Relaxed structures from a DFT study of the gas-phase oxidative addition CuCl + N2H4 → Cu(NH2)2Cl

They can include metastable forms and fragments. Learned potentials proposed many of the starting structures.

A free molecule (1 Cl, 1 Cu, 4 H and 2 N atoms, singlet), relaxed in ωB97X-D3(BJ):
8
pbc="F F F"
Cu -0.084 -0.005 -0.175
Cl -2.203 0.267 0.275
N 0.073 0.177 1.729
H -0.255 1.061 2.12
H -0.378 -0.551 2.284
N 0.817 -0.263 -1.708
H 0.928 -1.154 -2.177
H 1.104 0.468 -2.348

A free molecule (1 Cl, 1 Cu, 4 H and 2 N atoms, triplet), relaxed in ωB97X-D3(BJ):
8
pbc="F F F"
Cu -0.126 0.108 -0.189
Cl 0.953 -0.357 -2.106
N -1.631 1.005 0.205
H -2.564 0.611 0.237
H -1.692 1.991 0.435
N 1.353 -0.907 0.507
H 1.407 -1.917 0.39
H 2.3 -0.534 0.522
